Relaxed surfaces of KBa2VTa2O9 (P-3m1)

Miller indices refer to the conventional cell with roughly a = 5.7 Å, c = 7.0 Å. A slab's termination, or an adsorbate's site, needn't be the most stable one. Unless it was free, the lattice is the bulk crystal's, which may come from another functional.

A (01-12) slab (8 Ba, 4 K, 36 O, 8 Ta and 4 V atoms), relaxed in r2SCAN:
60
Lattice="5.6778 0 0 0 12.0665 0 0 0 27.2712" pbc="T T F"
O 5.63 9.639 7.309
Ba 2.791 2.536 8.408
O 5.631 2.548 8.449
Ta 5.631 8.376 8.566
O 1.483 7.324 8.8
O 4.101 7.324 8.801
K 5.63 11.921 9.082
O 2.79 0.118 9.388
V 2.792 5.979 9.494
O 1.397 4.648 9.744
O 4.187 4.648 9.745
Ta 5.631 3.335 10.126
O 5.631 9.35 10.19
Ba 2.791 9.441 10.313
O 1.383 2.064 10.787
O 4.199 2.064 10.786
Ta 2.791 0.638 11.213
Ba 5.631 6.611 11.328
O 2.793 6.722 11.281
O 1.391 11.409 11.715
O 4.187 11.41 11.716
K 2.792 3.986 12.213
O 5.632 4.052 12.23
V 5.631 10.085 12.258
O 1.401 8.704 12.629
O 4.185 8.705 12.628
Ba 5.63 1.325 13.121
O 2.791 1.331 13.181
Ta 2.792 7.428 13.166
O 1.374 6.031 13.635
O 4.213 6.032 13.635
Ta 5.631 4.635 14.103
Ba 2.791 10.737 14.148
O 5.63 10.732 14.089
O 1.346 3.358 14.641
O 4.24 3.36 14.64
V 2.791 1.978 15.01
O 2.793 8.011 15.039
K 5.631 8.076 15.056
O 1.348 0.652 15.553
O 4.23 0.654 15.555
Ba 2.793 5.452 15.941
O 5.632 5.341 15.988
Ta 5.63 11.424 16.055
O 1.36 9.998 16.484
O 4.222 9.998 16.483
Ba 5.629 2.621 16.955
O 2.79 2.713 17.078
Ta 2.792 8.728 17.143
O 1.348 7.413 17.525
O 4.236 7.414 17.526
V 5.631 6.084 17.776
O 5.629 11.944 17.881
K 2.79 0.141 18.185
O 1.26 4.738 18.471
O 4.32 4.738 18.468
Ta 2.791 3.686 18.703
O 2.791 9.514 18.82
Ba 5.63 9.527 18.861
O 2.792 2.424 19.96

A (01-12) slab with CO added as an adsorbate (8 Ba, 1 C, 4 K, 37 O, 8 Ta and 4 V atoms), relaxed in r2SCAN with the first 41 atoms held:
62
Lattice="5.6778 0 0 0 12.0665 0 0 0 27.2712" pbc="T T F"
O 5.63 9.639 6.059
Ba 2.791 2.536 7.158
O 5.631 2.548 7.199
Ta 5.631 8.376 7.316
O 1.483 7.324 7.55
O 4.101 7.324 7.551
K 5.63 11.921 7.832
O 2.79 0.118 8.138
V 2.792 5.979 8.244
O 1.397 4.648 8.494
O 4.187 4.648 8.495
Ta 5.631 3.335 8.876
O 5.631 9.35 8.94
Ba 2.791 9.441 9.063
O 1.383 2.064 9.537
O 4.199 2.064 9.536
Ta 2.791 0.638 9.963
O 2.793 6.722 10.031
Ba 5.631 6.611 10.078
O 1.391 11.409 10.465
O 4.187 11.41 10.466
K 2.792 3.986 10.963
O 5.632 4.052 10.98
V 5.631 10.085 11.008
O 1.401 8.704 11.379
O 4.185 8.705 11.378
O 2.791 1.331 11.931
Ba 5.63 1.325 11.871
Ta 2.792 7.428 11.916
O 1.374 6.031 12.385
O 4.213 6.032 12.385
O 5.63 10.732 12.839
Ta 5.631 4.635 12.853
Ba 2.791 10.737 12.898
O 1.346 3.358 13.391
O 4.24 3.36 13.39
V 2.791 1.978 13.76
O 2.793 8.011 13.789
K 5.631 8.076 13.806
O 1.348 0.652 14.303
O 4.23 0.654 14.305
Ba 2.792 5.449 14.689
O 5.632 5.342 14.752
Ta 5.63 11.43 14.803
O 1.36 9.995 15.236
O 4.221 9.995 15.234
Ba 5.63 2.63 15.684
O 2.791 2.678 15.812
Ta 2.792 8.726 15.873
O 1.353 7.395 16.228
O 4.233 7.397 16.229
V 5.631 6.128 16.63
O 5.629 11.946 16.627
K 2.791 0.121 16.932
O 1.267 4.7 17.185
O 4.314 4.703 17.184
Ta 2.791 3.647 17.431
O 2.791 9.487 17.564
Ba 5.63 9.537 17.615
O 2.793 2.387 18.689
C 5.634 6.487 18.658
O 5.637 6.434 19.795

A (01-12) slab (8 Ba, 4 K, 36 O, 8 Ta and 4 V atoms), relaxed in HSE06+D4 with the first 41 atoms held:
60
Lattice="5.6778 0 0 0 12.0665 0 0 0 27.2712" pbc="T T F"
O 5.63 9.639 6.059
Ba 2.791 2.536 7.158
O 5.631 2.548 7.199
Ta 5.631 8.376 7.316
O 1.483 7.324 7.55
O 4.101 7.324 7.551
K 5.63 11.921 7.832
O 2.79 0.118 8.138
V 2.792 5.979 8.244
O 1.397 4.648 8.494
O 4.187 4.648 8.495
Ta 5.631 3.335 8.876
O 5.631 9.35 8.94
Ba 2.791 9.441 9.063
O 1.383 2.064 9.537
O 4.199 2.064 9.536
Ta 2.791 0.638 9.963
O 2.793 6.722 10.031
Ba 5.631 6.611 10.078
O 1.391 11.409 10.465
O 4.187 11.41 10.466
K 2.792 3.986 10.963
O 5.632 4.052 10.98
V 5.631 10.085 11.008
O 1.401 8.704 11.379
O 4.185 8.705 11.378
O 2.791 1.331 11.931
Ba 5.63 1.325 11.871
Ta 2.792 7.428 11.916
O 1.374 6.031 12.385
O 4.213 6.032 12.385
O 5.63 10.732 12.839
Ta 5.631 4.635 12.853
Ba 2.791 10.737 12.898
O 1.346 3.358 13.391
O 4.24 3.36 13.39
V 2.791 1.978 13.76
O 2.793 8.011 13.789
K 5.631 8.076 13.806
O 1.348 0.652 14.303
O 4.23 0.654 14.305
O 5.633 5.342 14.712
Ba 2.792 5.456 14.669
Ta 5.63 11.425 14.788
O 1.361 9.998 15.211
O 4.22 9.998 15.21
Ba 5.629 2.613 15.67
O 2.791 2.713 15.811
Ta 2.791 8.726 15.872
O 1.35 7.419 16.247
O 4.233 7.419 16.247
V 5.63 6.085 16.498
O 5.628 11.928 16.609
K 2.789 0.142 16.951
O 1.263 4.738 17.179
O 4.316 4.739 17.179
Ta 2.79 3.694 17.422
O 2.79 9.51 17.54
Ba 5.63 9.522 17.56
O 2.787 2.449 18.688

A (01-12) slab with CO added as an adsorbate (8 Ba, 1 C, 4 K, 37 O, 8 Ta and 4 V atoms), relaxed in HSE06+D4 with the first 41 atoms held:
62
Lattice="5.6778 0 0 0 12.0665 0 0 0 27.2712" pbc="T T F"
O 5.63 9.639 6.059
Ba 2.791 2.536 7.158
O 5.631 2.548 7.199
Ta 5.631 8.376 7.316
O 1.483 7.324 7.55
O 4.101 7.324 7.551
K 5.63 11.921 7.832
O 2.79 0.118 8.138
V 2.792 5.979 8.244
O 1.397 4.648 8.494
O 4.187 4.648 8.495
Ta 5.631 3.335 8.876
O 5.631 9.35 8.94
Ba 2.791 9.441 9.063
O 1.383 2.064 9.537
O 4.199 2.064 9.536
Ta 2.791 0.638 9.963
O 2.793 6.722 10.031
Ba 5.631 6.611 10.078
O 1.391 11.409 10.465
O 4.187 11.41 10.466
K 2.792 3.986 10.963
O 5.632 4.052 10.98
V 5.631 10.085 11.008
O 1.401 8.704 11.379
O 4.185 8.705 11.378
O 2.791 1.331 11.931
Ba 5.63 1.325 11.871
Ta 2.792 7.428 11.916
O 1.374 6.031 12.385
O 4.213 6.032 12.385
O 5.63 10.732 12.839
Ta 5.631 4.635 12.853
Ba 2.791 10.737 12.898
O 1.346 3.358 13.391
O 4.24 3.36 13.39
V 2.791 1.978 13.76
O 2.793 8.011 13.789
K 5.631 8.076 13.806
O 1.348 0.652 14.303
O 4.23 0.654 14.305
O 5.632 5.343 14.72
Ba 2.792 5.456 14.667
Ta 5.63 11.43 14.783
O 1.361 9.996 15.214
O 4.221 9.996 15.213
Ba 5.63 2.626 15.648
O 2.791 2.679 15.802
Ta 2.791 8.72 15.857
O 1.355 7.402 16.209
O 4.228 7.402 16.21
V 5.631 6.118 16.58
O 5.629 11.93 16.606
K 2.791 0.12 16.935
O 1.271 4.707 17.16
O 4.313 4.706 17.159
Ta 2.792 3.657 17.406
O 2.791 9.483 17.539
Ba 5.63 9.532 17.547
O 2.792 2.425 18.682
C 5.629 6.423 18.703
O 5.627 6.302 19.821
